Relaxed crystal structures

CdCO3 (R-3c), relaxed in r2SCAN:
{"group": "R-3c", "cell": {"a": 4.944, "c": 16.293}, "sites": [["Cd", "6b", 0, 0, 0], ["C", "6a", 0, 0, 0.25], ["O", "18e", 0.2601, 0, 0.25]]}

InBO3 (R-3c), relaxed in r2SCAN:
{"group": "R-3c", "cell": {"a": 4.841, "c": 15.513}, "sites": [["In", "6b", 0, 0, 0], ["B", "6a", 0, 0, 0.25], ["O", "18e", 0.2843, 0, 0.25]]}

LuBO3 (R-3c), relaxed in r2SCAN:
{"group": "R-3c", "cell": {"a": 4.915, "c": 16.155}, "sites": [["Lu", "6b", 0, 0, 0], ["B", "6a", 0, 0, 0.25], ["O", "18e", 0.2804, 0, 0.25]]}

CrBO3 (R-3c), relaxed in r2SCAN:
{"group": "R-3c", "cell": {"a": 4.58, "c": 14.287}, "sites": [["Cr", "6b", 0, 0, 0], ["B", "6a", 0, 0, 0.25], ["O", "18e", 0.3004, 0, 0.25]]}

CoBO3 (R-3c), relaxed in r2SCAN:
{"group": "R-3c", "cell": {"a": 4.448, "c": 13.652}, "sites": [["Co", "6b", 0, 0, 0], ["B", "6a", 0, 0, 0.25], ["O", "18e", 0.3086, 0, 0.25]]}

GaBO3 (R-3c), relaxed in r2SCAN:
{"group": "R-3c", "cell": {"a": 4.572, "c": 14.198}, "sites": [["Ga", "6b", 0, 0, 0], ["B", "6a", 0, 0, 0.25], ["O", "18e", 0.301, 0, 0.25]]}

BeHfO3 (R-3c), relaxed in r2SCAN:
{"group": "R-3c", "cell": {"a": 4.927, "c": 14.912}, "sites": [["Hf", "6b", 0, 0, 0], ["Be", "6a", 0, 0, 0.25], ["O", "18e", 0.3154, 0, 0.25]]}

LiTaO3 (R-3c), relaxed in r2SCAN:
{"group": "R-3c", "cell": {"a": 5.181, "c": 13.686}, "sites": [["Ta", "6b", 0, 0, 0], ["Li", "6a", 0, 0, 0.25], ["O", "18e", 0.3791, 0, 0.25]]}

LaCoO3 (R-3c), relaxed in r2SCAN:
{"group": "R-3c", "cell": {"a": 5.423, "c": 12.973}, "sites": [["Co", "6b", 0, 0, 0], ["La", "6a", 0, 0, 0.25], ["O", "18e", 0.4448, 0, 0.25]]}

EuHfO3 (R-3c), relaxed in r2SCAN:
{"group": "R-3c", "cell": {"a": 5.791, "c": 14.028}, "sites": [["Hf", "6b", 0, 0, 0], ["Eu", "6a", 0, 0, 0.25], ["O", "18e", 0.4297, 0, 0.25]]}
